Relaxed structures from a DFT study of these cases:
- a single Cu adatom on bare α-Al2O3(0001)
- a 2-atom Cu cluster on bare α-Al2O3(0001)
- a 3-atom Cu cluster on bare α-Al2O3(0001)
- a 4-atom Cu cluster on bare α-Al2O3(0001)
- a 5-atom Cu cluster on bare α-Al2O3(0001)
- a 6-atom Cu cluster on bare α-Al2O3(0001)

They can include metastable forms and reference structures, such as a clean host or a free molecule. Learned potentials proposed many of the starting structures, and made any amorphous part.

A slab (Al56Cu6O84), relaxed in r2SCAN+rVV10 with the first 35 atoms held:
146
Lattice="12.5758 0 0 -6.2879 10.891 0 0 0 25.3" pbc="T T F"
Al 0.001 0 2
Al 8.085 1.556 2
Al 3.594 3.112 2
Al -0.897 4.668 2
Al 7.187 6.224 2
Al 2.696 7.78 2
Al -1.796 9.336 2
O 11.002 0.59 2.137
O 1.299 1.069 2.137
O 3.871 1.453 2.137
O 6.511 2.146 2.137
O 9.383 2.625 2.137
O -0.621 3.009 2.137
O 2.019 3.702 2.137
O 4.892 4.181 2.137
O 7.464 4.565 2.137
O -2.472 5.258 2.137
O 0.401 5.737 2.137
O 2.972 6.121 2.137
O 5.612 6.814 2.137
O -4.091 7.293 2.137
O -1.519 7.677 2.137
O 1.121 8.369 2.137
O 3.994 8.848 2.137
O 6.565 9.233 2.137
O -3.37 9.925 2.137
O -0.498 10.404 2.137
O 2.074 10.789 2.137
Al 5.39 1.038 3.002
Al 0.899 2.593 3.002
Al 8.984 4.149 3.002
Al 4.492 5.705 3.002
Al 0.001 7.261 3.002
Al -4.49 8.817 3.002
Al 3.594 10.373 3.002
Al 2.697 0.526 3.287
Al 10.779 2.079 3.287
Al 6.287 3.627 3.28
Al 1.799 5.188 3.291
Al -2.689 6.735 3.277
Al 5.381 8.299 3.281
Al 0.903 9.852 3.287
O 4.258 0.045 4.309
O 6.784 0.551 4.282
O 9.602 0.924 4.278
O -0.216 1.63 4.284
O 2.301 2.115 4.291
O 5.092 2.472 4.278
O 7.871 3.169 4.272
O 10.386 3.677 4.28
O 0.612 4.048 4.294
O 3.372 4.729 4.281
O 5.881 5.219 4.256
O 8.697 5.622 4.272
O -1.108 6.293 4.279
O 1.4 6.787 4.28
O 4.204 7.16 4.275
O 6.981 7.845 4.264
O -3.085 8.352 4.286
O -0.281 8.713 4.282
O 2.489 9.395 4.281
O 5.019 9.894 4.304
O -4.784 10.271 4.295
Al 7.157 6.206 5.127
Al 0 0.043 5.199
Al 8.09 1.548 5.167
Al 3.59 3.114 5.187
Al -0.895 4.677 5.191
Al 2.697 7.775 5.184
Al -1.765 9.316 5.191
Al -4.495 8.816 5.482
Al 5.376 1.029 5.588
Al 0.896 2.617 5.61
Al 9.001 4.139 5.605
Al 4.474 5.705 5.618
Al 0.019 7.249 5.593
Al 3.6 10.369 5.597
O 4.705 4.051 6.436
O 7.469 4.8 6.39
O -2.276 5.162 6.439
O 5.81 6.717 6.414
O 8.369 0.098 6.472
O 11.195 0.463 6.496
O 1.107 0.99 6.483
O 3.892 1.654 6.529
O 6.674 2.029 6.457
O 9.196 2.505 6.451
O -0.625 3.225 6.5
O 2.2 3.599 6.501
O 0.215 5.652 6.507
O 2.962 6.339 6.461
O 8.307 7.279 6.509
O -1.507 7.887 6.479
O 1.292 8.259 6.487
O 3.816 8.746 6.479
O -0.712 10.297 6.49
O 6.657 9.378 6.564
O -3.282 9.755 6.582
Al 6.305 3.65 7.351
Al -2.674 6.705 7.42
Al 2.679 0.57 7.545
Al 10.747 2.118 7.52
Al 1.824 5.195 7.517
Al 5.346 8.251 7.484
Al 0.912 9.846 7.479
Al 8.093 1.577 7.746
Al 7.174 6.18 7.684
Al -0.019 0.035 7.815
Al 3.616 3.174 7.796
Al -0.935 4.656 7.794
Al 2.72 7.746 7.778
Al -1.79 9.322 7.813
Al -4.502 8.867 8.073
O 7.694 3.133 8.539
O 6.006 5.109 8.47
O 8.718 5.76 8.507
O 6.968 0.456 8.604
O 9.595 1.134 8.631
O 10.467 3.597 8.633
O 0.61 4.267 8.65
O 3.253 4.693 8.638
O -1.316 6.208 8.646
O 4.238 7.301 8.607
O 6.814 7.737 8.582
O -2.971 8.194 8.626
O -0.272 8.91 8.646
O 2.302 9.289 8.624
O 5.156 9.769 8.628
O -4.774 10.486 8.607
O -2.194 10.86 8.644
O -0.411 1.563 8.656
O 2.484 2.052 8.661
O 5.154 2.718 8.685
O 1.584 6.671 8.651
Al 5.392 1.034 8.767
Al 0.899 2.617 8.837
Al 0.012 7.25 8.778
Al 3.586 10.367 8.804
Al 8.935 4.169 9.276
Al 4.542 5.705 9.259
Cu 6.434 3.768 10.194
Cu -3.493 6.974 10.262
Cu 6.617 7.264 10.474
Cu 7.957 5.148 11.305
Cu 5.562 5.514 11.554
Cu 7.961 7.266 12.325

A slab (Al56Cu6O84), relaxed in PBEsol with the first 35 atoms held:
146
Lattice="12.5758 0 0 -6.2879 10.891 0 0 0 25.3" pbc="T T F"
Al 0.001 0 2
Al 8.085 1.556 2
Al 3.594 3.112 2
Al -0.897 4.668 2
Al 7.187 6.224 2
Al 2.696 7.78 2
Al -1.796 9.336 2
O 11.002 0.59 2.137
O 1.299 1.069 2.137
O 3.871 1.453 2.137
O 6.511 2.146 2.137
O 9.383 2.625 2.137
O -0.621 3.009 2.137
O 2.019 3.702 2.137
O 4.892 4.181 2.137
O 7.464 4.565 2.137
O -2.472 5.258 2.137
O 0.401 5.737 2.137
O 2.972 6.121 2.137
O 5.612 6.814 2.137
O -4.091 7.293 2.137
O -1.519 7.677 2.137
O 1.121 8.369 2.137
O 3.994 8.848 2.137
O 6.565 9.233 2.137
O -3.37 9.925 2.137
O -0.498 10.404 2.137
O 2.074 10.789 2.137
Al 5.39 1.038 3.002
Al 0.899 2.593 3.002
Al 8.984 4.149 3.002
Al 4.492 5.705 3.002
Al 0.001 7.261 3.002
Al -4.49 8.817 3.002
Al 3.594 10.373 3.002
Al 2.695 0.518 3.29
Al 10.78 2.075 3.296
Al 6.288 3.63 3.298
Al 1.797 5.188 3.298
Al -2.693 6.742 3.289
Al 5.392 8.298 3.298
Al 0.899 9.855 3.289
O 4.276 0.076 4.261
O 6.801 0.566 4.283
O 9.595 0.939 4.297
O -0.22 1.616 4.297
O 2.293 2.123 4.292
O 5.109 2.498 4.291
O 7.871 3.181 4.293
O 10.389 3.669 4.297
O 0.616 4.041 4.293
O 3.375 4.731 4.312
O 5.895 5.225 4.312
O 8.694 5.591 4.292
O -1.113 6.275 4.284
O 1.406 6.774 4.292
O 4.207 7.16 4.313
O 6.961 7.843 4.292
O -3.101 8.333 4.261
O -0.275 8.707 4.261
O 2.49 9.401 4.292
O 4.989 9.894 4.293
O -4.788 10.274 4.284
Al -1.796 9.335 5.119
Al 8.08 1.566 5.195
Al 3.597 3.109 5.2
Al -0.887 4.667 5.195
Al 7.189 6.228 5.2
Al 2.691 7.779 5.2
Al 6.283 10.882 5.196
Al 5.394 1.049 5.613
Al 0.895 2.598 5.58
Al 8.982 4.143 5.58
Al 4.492 5.705 5.625
Al 0.009 7.252 5.614
Al -4.503 8.814 5.614
Al 3.6 10.374 5.58
O -1.531 7.887 6.404
O -3.182 9.83 6.405
O -0.674 10.289 6.405
O 8.379 0.097 6.505
O 11.162 0.468 6.516
O 1.118 0.984 6.504
O 3.862 1.685 6.453
O 6.701 2.028 6.494
O 9.198 2.547 6.515
O -0.595 3.208 6.515
O 4.708 4.083 6.53
O -2.308 5.143 6.504
O 0.203 5.631 6.495
O 2.98 6.329 6.53
O 5.789 6.703 6.53
O 8.289 7.169 6.453
O 1.326 8.261 6.453
O 6.573 9.457 6.495
O 2.155 3.562 6.572
O 7.517 4.753 6.572
O 3.804 8.801 6.572
Al 2.721 0.501 7.375
Al -2.691 6.773 7.375
Al 0.871 9.842 7.375
Al 10.78 2.075 7.52
Al 6.277 3.599 7.554
Al 1.776 5.212 7.554
Al 5.424 8.304 7.554
Al -1.796 9.335 7.667
Al 8.05 1.545 7.805
Al 3.618 3.081 7.823
Al -0.89 4.704 7.805
Al 7.202 6.26 7.823
Al 2.657 7.774 7.823
Al -6.26 10.867 7.805
O -2.957 8.239 8.492
O -0.266 8.878 8.491
O -2.164 10.889 8.492
O 6.907 0.413 8.646
O 9.592 1.136 8.641
O -0.389 1.515 8.641
Al 0.908 2.609 8.591
O -2.014 3.573 8.641
Al 8.966 4.149 8.592
O -1.298 6.261 8.646
O -4.707 10.442 8.646
Al 3.603 10.357 8.589
O 2.488 1.938 8.7
O 5.122 2.63 8.683
O 7.668 3.058 8.688
O 0.612 4.278 8.688
O 3.187 4.622 8.678
O 6.083 5.117 8.678
O 8.757 5.852 8.7
O 1.514 6.698 8.683
O 4.207 7.377 8.678
O 6.841 7.788 8.683
O 2.232 9.325 8.7
O 5.197 9.779 8.688
Al 4.492 5.705 8.773
Al 5.352 1.001 9.246
Al -0.012 7.313 9.246
Al -4.439 8.802 9.247
Cu 2.858 0.146 10.223
Cu -2.451 7.071 10.222
Cu 0.497 9.903 10.225
Cu -0.819 8.321 11.4
Cu -3.164 8.998 11.399
Cu -1.405 10.69 11.4

A slab (Al56Cu6O84), relaxed in rev-vdW-DF2 with the first 35 atoms held:
146
Lattice="12.5758 0 0 -6.2879 10.891 0 0 0 25.3" pbc="T T F"
Al 0.001 0 2
Al 8.085 1.556 2
Al 3.594 3.112 2
Al -0.897 4.668 2
Al 7.187 6.224 2
Al 2.696 7.78 2
Al -1.796 9.336 2
O 11.002 0.59 2.137
O 1.299 1.069 2.137
O 3.871 1.453 2.137
O 6.511 2.146 2.137
O 9.383 2.625 2.137
O -0.621 3.009 2.137
O 2.019 3.702 2.137
O 4.892 4.181 2.137
O 7.464 4.565 2.137
O -2.472 5.258 2.137
O 0.401 5.737 2.137
O 2.972 6.121 2.137
O 5.612 6.814 2.137
O -4.091 7.293 2.137
O -1.519 7.677 2.137
O 1.121 8.369 2.137
O 3.994 8.848 2.137
O 6.565 9.233 2.137
O -3.37 9.925 2.137
O -0.498 10.404 2.137
O 2.074 10.789 2.137
Al 5.39 1.038 3.002
Al 0.899 2.593 3.002
Al 8.984 4.149 3.002
Al 4.492 5.705 3.002
Al 0.001 7.261 3.002
Al -4.49 8.817 3.002
Al 3.594 10.373 3.002
Al 2.694 0.52 3.298
Al 10.78 2.075 3.305
Al 6.288 3.63 3.306
Al 1.797 5.188 3.306
Al -2.694 6.74 3.297
Al 5.391 8.298 3.307
Al 0.901 9.855 3.297
O 4.274 0.074 4.275
O 6.8 0.565 4.293
O 9.598 0.938 4.306
O -0.22 1.62 4.306
O 2.295 2.121 4.302
O 5.108 2.498 4.303
O 7.869 3.179 4.304
O 10.386 3.667 4.306
O 0.616 4.044 4.304
O 3.374 4.732 4.317
O 5.894 5.224 4.317
O 8.694 5.594 4.302
O -1.113 6.277 4.293
O 1.407 6.775 4.304
O 4.208 7.16 4.317
O 6.962 7.842 4.304
O -3.098 8.332 4.275
O -0.275 8.71 4.275
O 2.487 9.4 4.302
O 4.992 9.893 4.304
O -4.786 10.273 4.293
Al -1.796 9.335 5.135
Al 8.085 1.562 5.201
Al 3.594 3.113 5.21
Al -0.892 4.666 5.201
Al 7.186 6.223 5.21
Al 2.697 7.779 5.21
Al 6.285 10.888 5.201
Al 5.393 1.052 5.627
Al 0.897 2.602 5.614
Al 8.977 4.143 5.614
Al 4.492 5.705 5.641
Al 0.012 7.251 5.627
Al -4.504 8.812 5.627
Al 3.602 10.37 5.614
O -1.524 7.887 6.434
O -3.186 9.825 6.434
O -0.677 10.295 6.434
O 8.371 0.099 6.517
O 11.174 0.478 6.527
O 1.12 0.977 6.517
O 3.86 1.68 6.479
O 6.699 2.033 6.515
O 9.201 2.532 6.527
O -0.61 3.214 6.527
O 4.71 4.082 6.545
O -2.303 5.149 6.517
O 0.209 5.63 6.515
O 2.977 6.328 6.545
O 5.789 6.705 6.545
O 8.294 7.17 6.48
O 1.323 8.265 6.48
O 6.569 9.452 6.515
O 2.175 3.577 6.569
O 7.494 4.762 6.569
O 3.808 8.776 6.569
Al 2.715 0.501 7.397
Al -2.688 6.768 7.397
Al 0.873 9.846 7.397
Al 10.78 2.075 7.524
Al 6.278 3.606 7.56
Al 1.782 5.208 7.56
Al 5.417 8.301 7.56
Al -1.796 9.335 7.698
Al 8.057 1.546 7.813
Al 3.612 3.088 7.836
Al -0.892 4.698 7.813
Al 7.199 6.252 7.836
Al 2.665 7.776 7.836
Al -6.264 10.872 7.813
O -2.951 8.235 8.535
O -0.265 8.885 8.534
O -2.171 10.887 8.535
O 6.914 0.419 8.673
O 9.591 1.14 8.682
O -0.392 1.512 8.682
O 2.482 1.953 8.739
O 5.119 2.637 8.704
O 7.674 3.059 8.715
O -2.011 3.572 8.682
O 0.61 4.272 8.715
O 3.191 4.624 8.712
O 6.079 5.118 8.712
O 8.747 5.84 8.739
O -1.296 6.251 8.672
O 1.522 6.697 8.705
O 4.207 7.373 8.712
O 6.836 7.782 8.705
O 2.248 9.322 8.739
O 5.193 9.783 8.715
O -4.717 10.445 8.673
Al 0.899 2.605 8.797
Al 8.974 4.143 8.798
Al 3.605 10.367 8.798
Al 4.492 5.705 8.877
Al 5.354 1.007 9.258
Al -0.008 7.308 9.258
Al -4.446 8.8 9.258
Cu 2.819 0.165 10.303
Cu -2.449 7.026 10.304
Cu 0.53 9.924 10.304
Cu -0.789 8.299 11.465
Cu -3.197 8.981 11.465
Cu -1.402 10.726 11.465

A slab (Al56Cu6O84), relaxed in PBEsol with the first 35 atoms held:
146
Lattice="12.5758 0 0 -6.2879 10.891 0 0 0 25.3" pbc="T T F"
Al 0.001 0 2
Al 8.085 1.556 2
Al 3.594 3.112 2
Al -0.897 4.668 2
Al 7.187 6.224 2
Al 2.696 7.78 2
Al -1.796 9.336 2
O 11.002 0.59 2.137
O 1.299 1.069 2.137
O 3.871 1.453 2.137
O 6.511 2.146 2.137
O 9.383 2.625 2.137
O -0.621 3.009 2.137
O 2.019 3.702 2.137
O 4.892 4.181 2.137
O 7.464 4.565 2.137
O -2.472 5.258 2.137
O 0.401 5.737 2.137
O 2.972 6.121 2.137
O 5.612 6.814 2.137
O -4.091 7.293 2.137
O -1.519 7.677 2.137
O 1.121 8.369 2.137
O 3.994 8.848 2.137
O 6.565 9.233 2.137
O -3.37 9.925 2.137
O -0.498 10.404 2.137
O 2.074 10.789 2.137
Al 5.39 1.038 3.002
Al 0.899 2.593 3.002
Al 8.984 4.149 3.002
Al 4.492 5.705 3.002
Al 0.001 7.261 3.002
Al -4.49 8.817 3.002
Al 3.594 10.373 3.002
Al 2.689 0.517 3.298
Al 10.785 2.075 3.291
Al 6.293 3.638 3.289
Al 1.797 5.191 3.298
Al -2.697 6.74 3.299
Al 5.389 8.3 3.302
Al 0.903 9.845 3.291
O 4.275 0.058 4.301
O 6.784 0.566 4.27
O 9.611 0.927 4.265
O -0.194 1.62 4.286
O 2.325 2.107 4.319
O 5.092 2.489 4.296
O 7.85 3.167 4.281
O 10.388 3.673 4.28
O 0.625 4.045 4.291
O 3.375 4.736 4.293
O 5.884 5.226 4.289
O 8.692 5.601 4.289
O -1.109 6.298 4.286
O 1.401 6.79 4.292
O 4.206 7.153 4.288
O 6.967 7.842 4.303
O -3.099 8.332 4.294
O -0.295 8.733 4.311
O 2.478 9.396 4.284
O 4.999 9.889 4.291
O -4.775 10.271 4.302
Al 8.115 1.54 5.138
Al 3.596 3.147 5.208
Al -0.895 4.676 5.179
Al 7.177 6.22 5.205
Al 2.702 7.781 5.197
Al -1.828 9.316 5.212
Al -6.287 10.888 5.199
Al 5.394 1.033 5.496
Al 0.915 2.586 5.601
Al 8.98 4.17 5.62
Al 4.494 5.726 5.607
Al 0 7.266 5.607
Al -4.509 8.802 5.623
Al 3.603 10.357 5.632
O 8.343 0.116 6.426
O 9.176 2.512 6.409
O 11.209 0.494 6.45
O 6.611 1.999 6.532
O -0.601 3.21 6.476
O 2.217 3.569 6.512
O 4.704 4.087 6.505
O 7.447 4.78 6.461
O -2.273 5.155 6.468
O 0.225 5.644 6.493
O 2.986 6.324 6.509
O 5.776 6.697 6.529
O 8.301 7.182 6.519
O -1.505 7.901 6.516
O 1.298 8.263 6.497
O 3.81 8.729 6.479
O 6.564 9.441 6.524
O -3.209 9.798 6.503
O 1.113 0.992 6.551
O 3.975 1.615 6.602
O -0.674 10.397 6.564
Al 10.754 2.079 7.372
Al 6.307 3.666 7.465
Al 1.801 5.202 7.506
Al -2.714 6.692 7.543
Al 5.368 8.32 7.548
Al 0.96 9.836 7.492
Al 2.659 0.48 7.569
Al 8.128 1.562 7.708
Al 3.609 3.126 7.848
Al -0.919 4.665 7.77
Al 7.215 6.198 7.818
Al 2.715 7.823 7.808
Al -1.815 9.303 7.836
Al 6.218 10.878 7.823
Al 5.341 1.016 8.099
O 9.644 1.092 8.495
O 6.95 0.463 8.593
O 7.722 3.105 8.554
O 10.513 3.536 8.575
O 0.615 4.261 8.636
O 2.334 9.362 8.643
O -2.205 10.847 8.64
O -0.448 1.548 8.712
O 2.483 1.999 8.681
O 5.18 2.673 8.673
O 3.191 4.644 8.682
O 6.072 5.09 8.681
O 8.723 5.717 8.663
O -1.297 6.181 8.666
O 1.595 6.681 8.657
O 4.212 7.383 8.691
O 6.771 7.727 8.682
O -2.934 8.192 8.688
O -0.253 8.927 8.656
O 5.088 9.804 8.679
O -4.816 10.473 8.696
Al 0.903 2.597 8.75
Al 4.498 5.722 8.764
Al 0.009 7.256 8.788
Al -4.511 8.808 8.829
Al 8.995 4.105 9.311
Al 3.568 10.428 9.32
Cu 10.6 2.111 10.207
Cu 6.669 2.755 10.346
Cu 7.425 0.355 10.447
Cu 8.784 2.947 11.436
Cu 9.405 0.606 11.594
Cu 7.129 1.553 12.36

A slab (Al56Cu6O84), relaxed in rev-vdW-DF2 with the first 35 atoms held:
146
Lattice="12.5758 0 0 -6.2879 10.891 0 0 0 25.3" pbc="T T F"
Al 0.001 0 2
Al 8.085 1.556 2
Al 3.594 3.112 2
Al -0.897 4.668 2
Al 7.187 6.224 2
Al 2.696 7.78 2
Al -1.796 9.336 2
O 11.002 0.59 2.137
O 1.299 1.069 2.137
O 3.871 1.453 2.137
O 6.511 2.146 2.137
O 9.383 2.625 2.137
O -0.621 3.009 2.137
O 2.019 3.702 2.137
O 4.892 4.181 2.137
O 7.464 4.565 2.137
O -2.472 5.258 2.137
O 0.401 5.737 2.137
O 2.972 6.121 2.137
O 5.612 6.814 2.137
O -4.091 7.293 2.137
O -1.519 7.677 2.137
O 1.121 8.369 2.137
O 3.994 8.848 2.137
O 6.565 9.233 2.137
O -3.37 9.925 2.137
O -0.498 10.404 2.137
O 2.074 10.789 2.137
Al 5.39 1.038 3.002
Al 0.899 2.593 3.002
Al 8.984 4.149 3.002
Al 4.492 5.705 3.002
Al 0.001 7.261 3.002
Al -4.49 8.817 3.002
Al 3.594 10.373 3.002
Al 2.689 0.517 3.307
Al 10.785 2.075 3.298
Al 6.292 3.638 3.297
Al 1.797 5.191 3.306
Al -2.697 6.74 3.306
Al 5.389 8.299 3.31
Al 0.903 9.845 3.3
O 4.274 0.058 4.313
O 6.787 0.565 4.282
O 9.609 0.929 4.275
O -0.197 1.62 4.296
O 2.326 2.107 4.33
O 5.092 2.49 4.307
O 7.851 3.165 4.291
O 10.388 3.673 4.29
O 0.624 4.045 4.3
O 3.375 4.737 4.301
O 5.886 5.226 4.299
O 8.693 5.601 4.3
O -1.111 6.296 4.296
O 1.4 6.789 4.301
O 4.206 7.155 4.3
O 6.967 7.842 4.312
O -3.097 8.331 4.302
O -0.295 8.733 4.322
O 2.477 9.395 4.294
O 5 9.89 4.3
O -4.776 10.271 4.309
Al 8.114 1.541 5.154
Al 3.596 3.15 5.218
Al -0.894 4.674 5.192
Al 7.178 6.222 5.215
Al 2.7 7.78 5.208
Al -1.829 9.315 5.224
Al -6.286 10.889 5.211
Al 5.395 1.032 5.515
Al 0.914 2.586 5.623
Al 8.98 4.17 5.634
Al 4.495 5.727 5.629
Al -0.001 7.264 5.627
Al -4.51 8.803 5.641
Al 3.604 10.357 5.645
O 9.178 2.515 6.434
O 8.348 0.115 6.451
O 11.204 0.495 6.474
O -0.606 3.209 6.494
O 2.22 3.573 6.531
O 4.705 4.085 6.521
O 7.449 4.779 6.483
O -2.278 5.154 6.491
O 0.226 5.639 6.511
O 2.98 6.324 6.526
O 5.781 6.702 6.544
O 8.303 7.182 6.535
O -1.508 7.9 6.536
O 1.297 8.266 6.513
O 3.81 8.732 6.502
O 6.561 9.44 6.539
O -3.207 9.799 6.521
O 1.117 0.983 6.561
O 3.973 1.611 6.626
O 6.616 2.003 6.551
O -0.673 10.393 6.587
Al 10.756 2.08 7.4
Al 6.308 3.667 7.484
Al 1.799 5.202 7.523
Al 0.958 9.834 7.509
Al 2.656 0.478 7.583
Al -2.714 6.694 7.56
Al 5.371 8.319 7.564
Al 8.129 1.565 7.737
Al -0.918 4.663 7.793
Al 7.213 6.203 7.839
Al 2.712 7.818 7.829
Al 6.224 10.879 7.842
Al 3.604 3.13 7.865
Al -1.817 9.297 7.857
Al 5.337 1.015 8.141
O 9.641 1.096 8.538
O 6.949 0.464 8.622
O 7.721 3.104 8.594
O 10.514 3.538 8.608
O -0.436 1.548 8.741
O 2.479 2.002 8.708
O 5.173 2.676 8.695
O 0.615 4.257 8.67
O 3.194 4.646 8.715
O 6.068 5.097 8.71
O 8.72 5.719 8.689
O -1.293 6.181 8.695
O 1.589 6.682 8.688
O 4.211 7.377 8.718
O 6.776 7.731 8.715
O -2.939 8.193 8.72
O -0.257 8.92 8.69
O 2.333 9.359 8.667
O 5.091 9.806 8.701
O -4.815 10.468 8.725
O -2.209 10.842 8.668
Al 0.907 2.601 8.869
Al 4.497 5.721 8.877
Al 0.007 7.255 8.886
Al -4.51 8.808 8.924
Al 8.995 4.11 9.336
Al 3.569 10.421 9.339
Cu 10.632 2.118 10.286
Cu 6.635 2.777 10.418
Cu 7.372 0.314 10.518
Cu 8.79 2.981 11.505
Cu 9.406 0.567 11.641
Cu 7.101 1.555 12.443
